Relaxed surfaces of TaMnTi2Co4 (P4/mmm)

Miller indices refer to the conventional cell with roughly a = 4.2 Å, c = 5.9 Å. A slab's termination, or an adsorbate's site, needn't be the most stable one. Unless it was free, the lattice is the bulk crystal's, which may come from another functional.

A (100) slab (12 Co, 3 Mn, 3 Ta and 6 Ti atoms, net moment 20.1 μB), relaxed in r2SCAN with the first 8 atoms held:
24
Lattice="4.2325 0 0 0 5.9443 0 0 0 25.4812" pbc="T T F"
Ta 0 0 11.682
Co 2.116 1.486 11.682
Ti 0 2.972 11.682
Co 2.116 4.458 11.682
Ti 2.116 0 13.799
Co 0 1.486 13.799
Mn 2.116 2.972 13.799
Co 0 4.458 13.799
Ta 0 0 7.386
Ti 0 2.972 7.446
Co 2.116 1.463 7.649
Co 2.116 4.481 7.649
Ti 2.116 0 9.542
Co 0 1.461 9.541
Co 0 4.483 9.541
Mn 2.116 2.972 9.593
Ta 0 0 15.95
Co 2.116 1.465 15.897
Ti 0 2.972 15.946
Co 2.116 4.479 15.897
Co 0 1.487 17.858
Co 0 4.458 17.858
Mn 2.116 2.972 18.019
Ti 2.116 0 18.104

A (112) slab (20 Co, 5 Mn, 5 Ta and 10 Ti atoms, net moment 32.4 μB), relaxed in r2SCAN:
40
Lattice="5.9856 0 0 0 8.4357 0 0 0 23.3361" pbc="T T F"
Ta 0 4.231 7.406
Ti 2.993 4.267 7.397
Ti 2.993 8.287 7.444
Mn 0 8.365 7.461
Co 1.485 2.137 7.587
Co 4.501 2.137 7.587
Co 1.49 6.251 7.68
Co 4.496 6.251 7.68
Ti 0 2.072 9.506
Ta 2.993 2.071 9.508
Co 1.488 4.17 9.536
Co 4.497 4.17 9.536
Ti 0 6.264 9.578
Mn 2.993 6.264 9.617
Co 1.522 8.381 9.583
Co 4.464 8.381 9.583
Co 1.495 2.047 11.633
Co 4.491 2.047 11.633
Mn 0 4.159 11.668
Ti 2.993 4.159 11.668
Co 1.495 6.272 11.703
Co 4.491 6.272 11.703
Ta 0 8.377 11.668
Ti 2.993 8.377 11.668
Mn 2.993 2.055 13.719
Ti 0 2.054 13.758
Co 1.488 4.149 13.8
Co 4.497 4.149 13.8
Ti 0 6.247 13.83
Ta 2.993 6.248 13.829
Co 1.522 8.374 13.754
Co 4.464 8.374 13.754
Co 1.49 2.068 15.656
Co 4.496 2.068 15.656
Co 1.485 6.181 15.749
Co 4.501 6.181 15.749
Ti 2.993 0.032 15.892
Ta 0 4.088 15.93
Ti 2.993 4.052 15.939
Mn 0 8.39 15.875

A (101) slab (12 Co, 3 Mn, 3 Ta and 6 Ti atoms, net moment 21.9 μB), relaxed in r2SCAN with the first 8 atoms held:
24
Lattice="4.2325 0 0 0 7.2971 0 0 0 24.3816" pbc="T T F"
Ti 2.116 3.615 10.898
Ti 0 7.263 10.898
Co 2.116 1.176 11.759
Co 0 4.826 11.76
Ta 0 2.387 12.622
Mn 2.116 6.036 12.622
Co 2.116 3.598 13.484
Co 0 7.246 13.483
Ti 0 2.279 7.627
Ti 2.116 6.184 7.574
Co 2.116 3.645 8.412
Co 0 7.249 8.434
Mn 2.116 1.202 9.142
Ta 0 4.834 9.074
Co 0 2.388 10.013
Co 2.116 6.068 10.003
Ti 2.116 1.145 14.374
Ti 0 4.81 14.377
Co 0 2.362 15.192
Co 2.116 6.033 15.217
Mn 2.116 3.588 15.97
Ta 0 7.224 16.075
Co 2.116 1.118 16.709
Co 0 4.825 16.72

A (113) slab (28 Co, 7 Mn, 7 Ta and 14 Ti atoms, net moment 47.6 μB), relaxed in r2SCAN with the first 20 atoms held:
56
Lattice="5.9856 0 0 2.9928 10.7678 0 0 0 26.0523" pbc="T T F"
Co 4.489 6.99 11.167
Co 7.482 6.99 11.167
Ta 2.993 9.058 11.58
Ti 5.986 9.058 11.58
Co 1.496 0.359 11.994
Co 4.489 0.359 11.994
Ti 2.993 2.427 12.406
Mn 5.986 2.427 12.406
Co 1.496 4.495 12.819
Co 4.489 4.495 12.819
Ti 2.993 6.563 13.232
Ta 5.986 6.563 13.232
Co 4.489 8.631 13.646
Co 7.482 8.631 13.646
Ti 2.993 10.699 14.059
Mn 5.986 10.699 14.059
Co 1.496 1.999 14.471
Co 4.489 1.999 14.471
Ta 2.993 4.067 14.885
Ti 5.986 4.067 14.885
Ti 5.986 10.037 7.542
Mn 2.993 10.051 7.535
Co 1.507 1.23 8.056
Co 4.478 1.23 8.056
Ta 5.986 3.324 8.225
Ti 2.993 3.36 8.247
Co 1.479 5.252 8.892
Co 4.506 5.252 8.892
Ti 2.993 7.306 9.016
Mn 5.986 7.354 9.061
Co 4.501 9.461 9.512
Co 7.47 9.461 9.512
Ti 5.986 0.831 9.938
Ta 2.993 0.806 9.951
Co 1.484 2.879 10.327
Co 4.502 2.879 10.327
Mn 2.993 4.915 10.79
Ti 5.986 4.905 10.754
Co 4.464 6.146 15.269
Co 7.507 6.146 15.269
Mn 2.993 8.22 15.657
Ti 5.986 8.218 15.691
Co 4.486 10.272 16.111
Co 7.485 10.272 16.111
Ti 2.993 1.567 16.597
Ta 5.986 1.606 16.618
Co 1.497 3.689 16.819
Co 4.488 3.689 16.819
Ti 2.993 5.809 17.398
Mn 5.986 5.762 17.355
Co 4.487 7.841 17.544
Co 7.484 7.841 17.544
Ti 2.993 9.756 18.174
Ta 5.986 9.753 18.178
Co 1.513 0.974 18.456
Co 4.473 0.974 18.456
